Relaxed surfaces of Hg5Pb (Pmmn)

Miller indices refer to the conventional cell with roughly a = 4.1 Å, b = 10.6 Å, c = 6.8 Å. A slab's termination, or an adsorbate's site, needn't be the most stable one. Unless it was free, the lattice is the bulk crystal's, which may come from another functional.

A (032) slab (50 Hg and 10 Pb atoms), relaxed in PBEsol with the first 12 atoms held:
60
Lattice="4.1359 0 0 0 29.2092 0 0 0 24.4531" pbc="T T F"
Hg 3.102 8.653 12.077
Pb 1.034 20.722 12.143
Hg 1.034 1.481 12.21
Hg 1.034 6.197 12.225
Hg 3.102 13.503 12.228
Hg 1.034 15.872 12.187
Hg 3.102 18.219 12.243
Hg 1.034 25.634 12.162
Hg 3.102 3.828 12.266
Hg 3.102 23.276 12.291
Pb 3.102 28.188 12.31
Hg 1.034 11.047 12.376
Hg 3.102 4.083 7.114
Hg 3.102 28.572 7.1
Hg 1.034 1.702 7.197
Hg 1.034 6.442 7.215
Hg 3.102 8.865 7.245
Hg 1.034 11.282 7.198
Hg 3.102 13.65 7.292
Hg 3.102 18.746 7.295
Hg 1.034 21.137 7.26
Hg 1.034 26.32 7.368
Pb 1.034 16.229 7.501
Pb 3.102 23.889 7.696
Hg 3.102 20.959 9.634
Hg 1.034 8.806 9.695
Hg 1.034 28.441 9.685
Hg 3.102 1.518 9.761
Pb 1.034 4.031 9.829
Hg 3.102 6.477 9.776
Hg 1.034 13.784 9.756
Hg 1.034 18.524 9.791
Hg 3.102 16.143 9.917
Hg 3.102 26.024 9.91
Pb 3.102 11.346 9.958
Hg 1.034 23.342 9.996
Hg 1.034 3.557 14.536
Pb 1.034 8.354 14.495
Hg 1.034 22.885 14.543
Hg 3.102 25.568 14.457
Pb 3.102 15.67 14.624
Hg 3.102 1.177 14.662
Hg 3.102 5.916 14.698
Hg 1.034 13.223 14.677
Hg 1.034 18.182 14.692
Hg 3.102 10.894 14.758
Hg 3.102 20.469 14.768
Hg 1.034 27.95 14.819
Pb 1.034 25.02 16.757
Pb 3.102 3.472 16.952
Hg 3.102 22.589 17.086
Hg 1.034 0.954 17.158
Hg 1.034 6.05 17.161
Hg 1.034 10.836 17.208
Hg 3.102 13.258 17.238
Hg 3.102 27.773 17.193
Hg 3.102 8.418 17.255
Hg 1.034 15.618 17.339
Hg 3.102 17.999 17.256
Hg 1.034 20.337 17.353

A (032) slab (50 Hg and 10 Pb atoms), relaxed in PBEsol with the first 36 atoms held:
60
Lattice="4.1359 0 0 0 29.2092 0 0 0 29.1493" pbc="T T F"
Hg 3.102 13.408 11.992
Hg 1.034 1.179 12.077
Hg 1.034 6.235 12.124
Hg 1.034 10.952 12.139
Hg 3.102 18.258 12.143
Hg 1.034 20.626 12.102
Pb 1.034 25.476 12.058
Pb 3.102 3.733 12.225
Hg 3.102 8.583 12.181
Hg 3.102 22.974 12.158
Hg 3.102 28.03 12.206
Hg 1.034 15.801 12.291
Hg 3.102 1.18 14.425
Hg 1.034 8.399 14.535
Pb 1.034 13.249 14.491
Hg 1.034 18.161 14.51
Hg 3.102 6.03 14.576
Hg 3.102 10.747 14.591
Hg 3.102 15.803 14.639
Hg 1.034 23.217 14.558
Hg 3.102 25.565 14.614
Hg 1.034 27.934 14.573
Hg 1.034 3.574 14.724
Pb 3.102 20.715 14.658
Pb 1.034 1.022 16.925
Hg 1.034 5.933 16.944
Hg 3.102 18.162 16.858
Hg 1.034 10.99 16.991
Hg 3.102 13.337 17.048
Hg 1.034 15.706 17.006
Hg 3.102 23.012 17.01
Hg 1.034 25.381 16.969
Hg 3.102 27.728 17.025
Hg 3.102 3.576 17.072
Pb 3.102 8.487 17.092
Hg 1.034 20.556 17.158
Hg 1.034 1.514 7.356
Hg 3.102 3.691 7.481
Hg 1.034 25.936 7.694
Pb 3.102 28.393 7.759
Hg 3.102 20.607 9.436
Hg 1.034 18.475 9.519
Hg 1.034 22.748 9.493
Hg 3.102 24.973 9.609
Hg 3.102 1.619 9.836
Hg 1.034 13.537 9.769
Pb 3.102 16.158 9.891
Hg 1.034 28.038 10.057
Hg 3.102 5.926 19.092
Hg 1.034 3.135 19.314
Pb 1.034 17.805 19.258
Hg 3.102 20.427 19.38
Hg 1.034 8.99 19.541
Hg 3.102 15.489 19.631
Hg 3.102 11.215 19.656
Hg 1.034 13.357 19.714
Pb 1.034 5.57 21.39
Hg 3.102 8.028 21.455
Hg 1.034 1.064 21.668
Hg 3.102 3.24 21.793

A (130) slab (40 Hg and 8 Pb atoms), relaxed in PBEsol with the first 24 atoms held:
48
Lattice="6.8038 0 0 0 16.2199 0 0 0 22.5936" pbc="T T F"
Hg 2.459 4.439 9.874
Hg 4.345 12.549 9.874
Hg 0.778 1.801 9.951
Hg 6.026 4.527 9.978
Hg 0.848 7.219 9.965
Pb 4.136 7.219 9.965
Hg 6.026 9.911 9.951
Hg 0.778 12.637 9.978
Pb 2.668 15.329 9.965
Hg 5.956 15.329 9.965
Hg 4.345 1.889 10.056
Hg 2.459 9.999 10.056
Hg 2.459 1.275 12.538
Hg 4.345 9.385 12.538
Hg 6.026 1.363 12.642
Hg 0.848 4.055 12.629
Pb 4.136 4.055 12.629
Hg 6.026 6.747 12.615
Hg 0.778 9.473 12.642
Pb 2.668 12.165 12.629
Hg 5.956 12.165 12.629
Hg 0.778 14.857 12.615
Hg 2.459 6.835 12.72
Hg 4.345 14.945 12.72
Hg 6.022 2.351 7.237
Hg 0.87 4.922 7.179
Hg 2.367 7.564 7.171
Hg 6.041 7.656 7.228
Hg 0.782 10.461 7.237
Hg 5.934 13.032 7.179
Hg 4.437 15.674 7.171
Hg 0.763 15.766 7.228
Hg 4.304 5.056 7.266
Hg 2.5 13.166 7.266
Pb 2.764 2.104 7.42
Pb 4.04 10.214 7.42
Pb 4.04 1.059 15.174
Pb 2.764 9.169 15.174
Hg 4.304 6.217 15.327
Hg 2.5 14.327 15.327
Hg 0.782 0.813 15.357
Hg 6.041 3.617 15.366
Hg 2.367 3.71 15.423
Hg 0.87 6.351 15.415
Hg 6.022 8.923 15.357
Hg 0.763 11.727 15.366
Hg 4.437 11.82 15.423
Hg 5.934 14.461 15.415

A (102) slab (40 Hg and 8 Pb atoms), relaxed in PBEsol with the first 24 atoms held:
48
Lattice="10.4469 0 0 0 10.7104 0 0 0 22.4824" pbc="T T F"
Pb 2.612 2.494 9.837
Hg 0.752 5.156 9.856
Hg 4.472 5.156 9.856
Hg 2.612 7.776 9.926
Hg 6.112 7.821 9.871
Hg 9.559 7.821 9.871
Hg 7.835 10.451 9.929
Hg 5.975 2.36 9.999
Hg 9.695 2.36 9.999
Pb 7.835 5.023 10.018
Hg 0.888 10.406 9.984
Hg 4.335 10.406 9.984
Hg 6.112 0.304 12.499
Hg 9.559 0.304 12.499
Pb 2.612 5.688 12.465
Hg 0.752 8.35 12.483
Hg 4.472 8.35 12.483
Hg 2.612 0.26 12.553
Hg 0.888 2.89 12.611
Hg 4.335 2.89 12.611
Hg 7.835 2.934 12.557
Hg 5.975 5.554 12.627
Hg 9.695 5.554 12.627
Pb 7.835 8.217 12.645
Hg 0.761 2.63 7.119
Hg 4.463 2.63 7.119
Hg 6.064 5.335 7.152
Hg 9.606 5.335 7.152
Hg 0.884 7.843 7.233
Hg 4.34 7.843 7.233
Hg 7.835 7.942 7.203
Hg 2.612 5.197 7.257
Hg 6.048 10.518 7.273
Hg 9.623 10.518 7.273
Pb 2.612 10.602 7.379
Pb 7.835 2.553 7.485
Pb 2.612 8.158 14.998
Pb 7.835 0.109 15.104
Hg 0.824 0.193 15.21
Hg 4.399 0.193 15.21
Hg 6.107 2.867 15.249
Hg 9.563 2.867 15.249
Hg 7.835 5.513 15.225
Hg 2.612 2.769 15.279
Hg 0.841 5.375 15.33
Hg 4.383 5.375 15.33
Hg 5.984 8.08 15.363
Hg 9.686 8.08 15.363

A (021) slab (30 Hg and 6 Pb atoms), relaxed in PBEsol with the first 14 atoms held:
36
Lattice="4.1359 0 0 0 17.1553 0 0 0 26.8065" pbc="T T F"
Hg 1.034 10.266 11.31
Hg 3.102 7.854 11.353
Hg 1.034 5.444 11.848
Hg 3.102 3.105 12.225
Hg 1.034 0.773 12.502
Pb 3.102 15.465 12.957
Hg 1.034 12.916 13.172
Hg 3.102 10.601 13.634
Pb 1.034 8.052 13.85
Hg 3.102 5.589 14.304
Hg 1.034 3.257 14.582
Hg 3.102 0.918 14.958
Hg 3.102 13.251 15.497
Hg 1.034 15.663 15.453
Hg 3.102 1.611 7.633
Hg 1.034 16.599 7.593
Hg 3.102 14.402 7.793
Hg 1.034 12.29 8.3
Hg 1.034 7.482 8.827
Pb 3.102 9.937 8.905
Hg 3.102 5.36 9.25
Pb 1.034 2.997 9.702
Hg 3.102 0.187 10.29
Hg 1.034 14.969 10.353
Hg 3.102 12.677 10.824
Hg 1.034 10.84 15.983
Hg 1.034 6.175 16.516
Hg 3.102 8.548 16.453
Pb 3.102 3.364 17.104
Hg 1.034 1.002 17.557
Pb 1.034 13.58 17.902
Hg 3.102 16.035 17.979
Hg 3.102 11.227 18.506
Hg 1.034 9.115 19.014
Hg 1.034 4.751 19.173
Hg 3.102 6.918 19.214

A (120) slab (40 Hg and 8 Pb atoms), relaxed in PBEsol with the first 18 atoms held:
48
Lattice="6.8038 0 0 0 13.3251 0 0 0 26.9236" pbc="T T F"
Hg 0.778 1.229 11.522
Hg 4.345 1.336 11.607
Pb 2.668 11.919 12.074
Hg 5.956 11.919 12.074
Hg 4.345 9.177 12.54
Hg 0.778 9.285 12.625
Hg 6.026 6.608 13.144
Hg 2.459 6.715 13.229
Hg 0.848 3.973 13.695
Pb 4.136 3.973 13.695
Hg 2.459 1.231 14.162
Hg 6.026 1.338 14.246
Hg 0.778 11.987 14.765
Hg 4.345 12.094 14.85
Pb 2.668 9.352 15.316
Hg 5.956 9.352 15.316
Hg 4.345 6.61 15.783
Hg 0.778 6.717 15.868
Hg 0.798 8.962 7.281
Pb 4.09 8.684 7.596
Hg 2.333 6.121 7.714
Hg 6.032 6.198 7.761
Hg 0.837 3.572 8.196
Hg 4.29 3.773 8.31
Hg 5.981 1.105 8.743
Pb 2.728 0.993 9.019
Hg 4.349 11.63 9.139
Hg 0.708 11.783 9.15
Hg 6.04 9.153 9.986
Hg 2.4 9.282 10.072
Hg 0.816 6.517 10.503
Pb 4.092 6.503 10.536
Hg 2.448 3.802 10.939
Hg 6.02 3.903 11.005
Hg 6.063 4.023 16.4
Hg 2.427 4.147 16.478
Pb 4.095 1.461 16.826
Hg 0.836 1.329 16.903
Hg 2.498 12.089 17.532
Hg 5.962 12.289 17.751
Hg 0.783 9.693 18.082
Hg 4.409 9.786 18.137
Pb 2.705 7.139 18.338
Hg 5.967 7.162 18.653
Hg 4.355 4.418 19.035
Hg 0.752 4.652 19.196
Hg 6.033 1.854 19.569
Hg 2.396 2.113 19.599
